Relaxed surfaces of Al4SnBi2Te (I-42m)

Miller indices refer to the conventional cell with roughly a = 6.3 Å, c = 12.6 Å. A slab's termination, or an adsorbate's site, needn't be the most stable one. Unless it was free, the lattice is the bulk crystal's, which may come from another functional.

A (110) slab (12 Al, 6 Bi, 3 Sn and 3 Te atoms), relaxed in r2SCAN+rVV10 with the first 8 atoms held:
24
Lattice="7.6983 0 0 -2.5907 7.2492 0 0 0 25.6169" pbc="T T F"
Sn 0 0 11.664
Al -0.03 2.645 11.664
Te 2.554 3.625 11.664
Al 2.607 6.387 11.664
Al -1.326 6.358 13.809
Bi 3.849 0 13.881
Bi -1.295 3.625 13.881
Al 3.819 2.733 13.953
Sn 2.845 3.419 6.75
Te -2.521 7.2 7.22
Al 0.515 2.58 7.771
Al 2.851 5.896 7.771
Al 3.719 2.804 9.236
Bi 3.826 0.042 9.448
Bi 6.356 3.633 9.448
Al -1.333 6.363 9.51
Sn 2.482 3.675 16.026
Te 7.678 0.014 16.097
Al -0.013 2.808 16.192
Al 2.459 6.316 16.192
Al 4.127 2.516 17.7
Al -0.829 6.008 17.712
Bi -1.178 3.469 18.611
Bi 1.445 7.191 18.611

A (102) slab (20 Al, 10 Bi, 5 Sn and 5 Te atoms), relaxed in r2SCAN+rVV10:
40
Lattice="6.2705 0 0 0 17.7677 0 0 0 23.4527" pbc="T T F"
Sn 3.29 11.119 6.766
Bi 3.288 6.676 6.965
Bi 3.273 15.605 6.961
Te 3.089 2.216 7.322
Al 2.014 13.284 7.743
Al 2.028 9.012 7.766
Al 1.804 17.648 7.934
Al 1.947 4.545 7.96
Al 4.441 11.1 9.195
Bi 6.119 13.308 9.417
Al 4.562 15.585 9.404
Al 4.456 6.703 9.477
Te 6.151 8.883 9.48
Al 4.603 2.17 9.588
Bi 6.078 4.478 9.587
Sn 6.069 17.751 9.587
Bi 3.045 11.116 11.6
Al 1.368 0.036 11.741
Sn 3.038 6.671 11.726
Al 1.501 8.844 11.698
Al 1.368 13.306 11.712
Te 2.992 15.555 11.726
Al 1.501 4.497 11.754
Bi 3.045 2.225 11.852
Bi 6.078 8.864 13.866
Al 4.603 11.172 13.865
Sn 6.069 13.359 13.865
Bi 6.119 0.034 14.036
Te 6.151 4.459 13.972
Al 4.456 6.639 13.975
Al 4.562 15.524 14.049
Al 4.441 2.242 14.258
Al 1.947 8.797 15.492
Al 1.804 13.461 15.518
Al 2.014 0.058 15.709
Al 2.028 4.33 15.686
Te 3.089 11.125 16.13
Bi 3.288 6.666 16.487
Bi 3.273 15.505 16.491
Sn 3.29 2.223 16.687

A (101) slab (24 Al, 12 Bi, 6 Sn and 6 Te atoms), relaxed in r2SCAN+rVV10 with the first 22 atoms held:
48
Lattice="7.6983 0 0 -2.5907 11.4538 0 0 0 31.2976" pbc="T T F"
Al 0.03 5.192 12.084
Al 2.583 10.919 12.084
Te 5.144 4.572 12.843
Te 0 10.299 12.843
Al 1.326 1.181 13.601
Al 3.88 6.908 13.601
Bi 6.44 0.561 14.246
Bi 1.295 6.288 14.246
Al 5.091 2.823 14.981
Al -0.054 8.55 14.981
Sn 2.591 2.278 15.649
Sn 5.144 8.004 15.649
Al 1.326 4.502 16.316
Al 3.88 10.229 16.316
Bi 6.44 3.994 17.052
Bi 1.295 9.721 17.052
Al 2.62 0.604 17.696
Al 5.174 6.331 17.696
Te 2.591 5.71 18.455
Te -2.554 11.437 18.455
Al 6.47 2.32 19.214
Al 1.326 8.047 19.214
Te 2.603 9.114 7.188
Bi 3.522 4.941 8.267
Bi -1.371 10.601 8.258
Al 1.319 10.9 8.533
Al 5.805 6.025 8.897
Al 2.595 7.437 9.16
Al 0.11 1.11 9.721
Sn 5.191 1.198 10.03
Sn 0.143 7.014 10.161
Al 3.925 3.459 10.616
Al -1.311 9.214 10.646
Bi 1.351 2.861 11.406
Bi 3.821 8.54 11.408
Bi 3.842 1.755 19.892
Bi -1.268 7.378 19.885
Al 5.167 9.701 20.616
Al 2.593 4.102 20.716
Sn -0.019 3.695 21.153
Sn 2.66 9.128 21.279
Al 0.903 11.071 21.556
Al 6.29 5.779 22.153
Al 0.61 1.473 22.296
Al 2.187 7.026 22.825
Bi 3.836 4.891 23.029
Bi -1.302 10.478 23.043
Te -0.058 6.912 24.079

A (001) slab (8 Al, 4 Bi, 2 Sn and 2 Te atoms), relaxed in r2SCAN+rVV10 with the first 6 atoms held:
16
Lattice="6.2705 0 0 0 6.2705 0 0 0 27.0463" pbc="T T F"
Bi 3.135 0 11.924
Bi 0 3.135 11.924
Al 4.652 1.619 13.523
Al 1.619 4.652 13.523
Te 0 0 15.07
Sn 3.135 3.135 15.07
Sn 5.851 0.42 8.401
Te 3.165 3.106 8.875
Al 1.334 4.936 8.941
Al 1.416 1.421 10.274
Al 4.85 4.855 10.274
Al 1.492 1.66 16.675
Al 4.611 4.778 16.675
Al 4.313 1.957 17.577
Bi 0.104 3.43 18.356
Bi 2.84 6.166 18.356

A (116) slab (24 Al, 12 Bi, 6 Sn and 6 Te atoms), relaxed in r2SCAN+rVV10 with the first 16 atoms held:
48
Lattice="8.8678 0 0 0 14.7153 0 0 0 24.4385" pbc="T T F"
Te 0 2.691 11.022
Sn 4.434 2.691 11.022
Bi 2.217 10.049 11.022
Bi 6.651 10.049 11.022
Al 0 5.422 11.442
Al 4.434 5.292 11.504
Al 2.145 12.737 11.52
Al 6.723 12.737 11.52
Bi 2.217 6.041 12.919
Bi 6.651 6.041 12.919
Sn 0 13.399 12.919
Te 4.434 13.399 12.919
Al 4.434 1.414 13.338
Al 0 1.284 13.4
Al 2.289 8.729 13.416
Al 6.579 8.729 13.416
Sn 3.675 10.468 6.875
Bi 2.884 3.296 6.957
Bi 5.983 3.274 6.97
Te 0.63 10.664 7.211
Al 4.328 12.753 8.107
Al 2.268 5.599 8.196
Al 6.615 5.566 8.229
Al 0.142 12.939 8.366
Sn 0.005 6.711 9.044
Bi 6.602 14.035 9.032
Te 4.444 6.849 9.192
Bi 2.325 14.268 9.178
Al 4.393 9.713 9.435
Al 6.509 2.155 9.508
Al 2.329 2.313 9.54
Al 0.039 9.372 9.54
Te 8.866 9.436 14.705
Bi 2.208 2.092 14.804
Bi 6.679 2.073 14.799
Sn 4.378 9.537 14.784
Al 0.004 12.282 15.338
Al 2.148 4.83 15.425
Al 6.847 4.777 15.466
Al 4.479 12.099 15.478
Al 5.503 7.653 16.188
Al 8.084 7.31 16.314
Al 3.145 0.087 16.401
Al 5.746 0.084 16.431
Te 4.493 5.275 16.725
Bi 2.18 12.396 17.01
Bi 6.735 12.407 17.054
Sn 0.136 5.041 17.192

A (211) slab (16 Al, 8 Bi, 4 Sn and 4 Te atoms), relaxed in r2SCAN+rVV10 with the first 12 atoms held:
32
Lattice="7.6983 0 0 0.037 11.7431 0 0 0 24.994" pbc="T T F"
Bi 1.295 2.519 10.651
Al 6.409 3.317 11.055
Te 0.037 10.069 11.336
Al 5.152 10.976 11.706
Bi 6.44 5.876 12.02
Al 3.856 6.728 12.29
Sn 5.144 1.682 12.704
Al 2.644 2.48 13.03
Bi 3.886 9.232 13.389
Al 1.302 10.03 13.792
Te 2.591 5.038 14.073
Al 7.706 5.946 14.443
Sn 7.645 11.109 7.042
Bi 6.83 8.215 7.584
Al 5.632 0.628 8.283
Te 5.35 3.338 8.532
Al 4.434 8.41 8.775
Al 0.968 0.025 9.443
Bi 3.652 10.93 9.363
Al 3.033 4.23 9.484
Sn 2.62 6.797 9.897
Al 7.711 7.572 10.132
Bi 1.318 0.857 14.854
Al 6.446 1.83 15.046
Sn 7.49 8.489 15.343
Al 4.956 9.185 15.929
Al 3.419 1.976 16.274
Al 4.16 4.632 16.301
Bi 6.846 4.2 16.399
Te 5.209 0.073 16.87
Al 1.769 7.936 16.916
Bi 4.097 7.149 17.804
